Relaxed structures from a DFT study of the gas-phase reaction RuO4 + SiH3OH → RuO3(OSiH3)(OH); second reactant: a molecular model of a lone silanol, in its smallest model, surface modeled: silica

They can include metastable forms and fragments. Learned potentials proposed many of the starting structures.

A free molecule (4 H, 5 O, 1 Ru and 1 Si atoms, singlet), relaxed in ωB97X-D3(BJ):
11
pbc="F F F"
Ru -1.165 -0.293 0.877
O 0.646 -0.898 0.619
H 0.826 -1.606 1.257
O -1.55 1.037 1.772
O -1.079 -1.485 2.057
O -2.428 -0.821 -0.04
O -0.475 0.757 -0.534
Si 1.005 0.78 -1.302
H 2.108 1.169 -0.393
H 1.299 -0.492 -2
H 0.814 1.852 -2.314
